Relaxed structures: Im-3m Na(110) on Im-3m W(110)

9 cells of Na(110) on 16 of W(110), with [1-11] along [1-1-1]; the film is strained by +0.7% and +0.7% in the plane and −0.4% along its normal. The learned potential PET-MAD placed the film on the substrate, for up to three pairs of terminations. DFT then relaxed up to 6 Å on each side of the interface, with the rest of the substrate held and the rest of the film rigid, and the same atoms of each slab alone.

The interface (Na36W96), relaxed in r2SCAN+rVV10:
132
Lattice="10.9426 0 0 -3.6475 10.3168 0 0 0 35.84" pbc="T T F"
W 0.913 1.292 6.54
W 3.648 1.292 6.54
W 6.384 1.292 6.54
W 9.12 1.292 6.54
W 0.001 3.872 6.54
W 2.737 3.872 6.54
W 5.472 3.872 6.54
W 8.208 3.872 6.54
W -0.911 6.451 6.54
W 1.825 6.451 6.54
W 4.56 6.451 6.54
W 7.296 6.451 6.54
W -1.823 9.03 6.54
W 0.913 9.03 6.54
W 3.648 9.03 6.54
W 6.384 9.03 6.54
W 0.001 0.001 8.691
W 2.737 0.001 8.691
W 5.472 0.001 8.691
W 8.208 0.001 8.691
W -0.911 2.58 8.691
W 1.825 2.58 8.691
W 4.561 2.58 8.691
W 7.296 2.58 8.691
W -1.822 5.16 8.691
W 0.913 5.16 8.691
W 3.649 5.16 8.691
W 6.384 5.16 8.691
W -2.734 7.739 8.691
W 0.001 7.739 8.691
W 2.737 7.739 8.691
W 5.473 7.739 8.691
W 0.912 1.29 10.919
W 3.647 1.29 10.919
W 6.383 1.29 10.919
W 9.119 1.29 10.919
W 0 3.869 10.919
W 2.736 3.869 10.919
W 5.471 3.869 10.919
W 8.207 3.869 10.919
W -0.912 6.448 10.919
W 1.824 6.448 10.919
W 4.559 6.448 10.919
W 7.295 6.448 10.919
W -1.824 9.027 10.919
W 0.912 9.027 10.919
W 3.647 9.027 10.919
W 6.383 9.027 10.919
W 4.557 2.575 13.149
W 3.645 5.155 13.143
W 6.385 5.158 13.143
W -2.733 7.741 13.15
W 2.733 7.739 13.145
W 5.473 7.741 13.143
W 0.002 0.003 13.155
W 2.734 0.001 13.156
W 5.469 0.001 13.152
W 8.208 0.004 13.15
W -0.91 2.578 13.155
W 1.821 2.576 13.155
W 7.296 2.578 13.151
W -1.822 5.158 13.15
W 0.909 5.156 13.15
W -0.002 7.739 13.152
W 0.911 1.29 15.415
W 3.645 1.289 15.407
W 6.383 1.289 15.397
W 9.12 1.29 15.406
W 0 3.867 15.406
W 2.733 3.866 15.39
W 5.472 3.864 15.379
W 8.211 3.865 15.393
W -0.912 6.448 15.398
W 1.818 6.449 15.383
W 4.558 6.449 15.366
W 7.299 6.448 15.379
W -1.824 9.029 15.408
W 0.907 9.03 15.399
W 3.645 9.032 15.383
W 6.384 9.03 15.392
W 3.663 5.18 17.535
W 6.376 5.162 17.533
W 2.742 7.733 17.546
W 5.456 7.715 17.536
W 2.737 0 17.618
W 1.84 2.601 17.606
W 4.57 2.605 17.579
W 7.29 2.587 17.584
W 10.028 2.582 17.615
W 0.929 5.174 17.583
W 9.11 5.16 17.584
W 0.003 7.732 17.593
W 8.185 7.718 17.581
W 1.83 10.316 17.592
W 4.551 10.297 17.585
W 7.28 10.297 17.609
Na 4.423 1.269 20.42
Na 0.845 1.363 20.401
Na 8.207 1.439 20.427
Na 3.116 4.577 20.418
Na -0.421 4.747 20.432
Na 1.999 8.244 20.444
Na -1.563 8.346 20.418
Na 5.818 8.458 20.419
Na 6.922 4.816 20.452
Na 4.47 6.526 23.393
Na 2.02 3.058 23.498
Na 5.669 3.079 23.453
Na 9.319 3.112 23.492
Na 0.822 6.507 23.467
Na 8.12 6.559 23.459
Na -0.373 9.954 23.493
Na 3.277 9.975 23.453
Na 6.924 10.004 23.492
Na 0.831 1.369 26.416
Na 4.479 1.369 26.416
Na 8.126 1.369 26.416
Na -0.385 4.808 26.416
Na 3.263 4.808 26.416
Na 6.91 4.808 26.416
Na -1.6 8.247 26.416
Na 2.047 8.247 26.416
Na 5.695 8.247 26.416
Na 2.047 3.093 29.359
Na 5.695 3.093 29.359
Na 9.342 3.093 29.359
Na 0.831 6.532 29.359
Na 4.479 6.532 29.359
Na 8.126 6.532 29.359
Na -0.385 9.971 29.359
Na 3.263 9.971 29.359
Na 6.911 9.971 29.359

The strained slab of Im-3m Na(110) alone (Na36), relaxed in r2SCAN+rVV10:
36
Lattice="10.9426 0 0 -3.6475 10.3168 0 0 0 22.4" pbc="T T F"
Na 4.497 1.342 6.818
Na 8.118 1.396 6.816
Na -0.416 4.816 6.815
Na 3.24 4.777 6.821
Na 6.869 4.829 6.817
Na 2.085 8.222 6.819
Na -1.572 8.26 6.813
Na 5.707 8.274 6.816
Na 0.832 1.381 6.856
Na 2.041 3.084 9.731
Na 5.681 3.088 9.699
Na 9.322 3.107 9.716
Na 0.835 6.514 9.704
Na 4.477 6.528 9.671
Na 8.114 6.547 9.697
Na -0.369 9.954 9.722
Na 3.274 9.967 9.696
Na 6.907 9.977 9.726
Na 0.833 1.371 12.643
Na 4.481 1.371 12.643
Na 8.128 1.371 12.643
Na -0.383 4.81 12.643
Na 3.265 4.81 12.643
Na 6.912 4.81 12.643
Na -1.599 8.249 12.643
Na 2.049 8.249 12.643
Na 5.696 8.249 12.643
Na 2.049 3.095 15.586
Na 5.697 3.095 15.586
Na 9.344 3.095 15.586
Na 0.833 6.534 15.586
Na 4.481 6.534 15.586
Na 8.128 6.534 15.586
Na -0.383 9.972 15.586
Na 3.265 9.972 15.586
Na 6.912 9.972 15.586
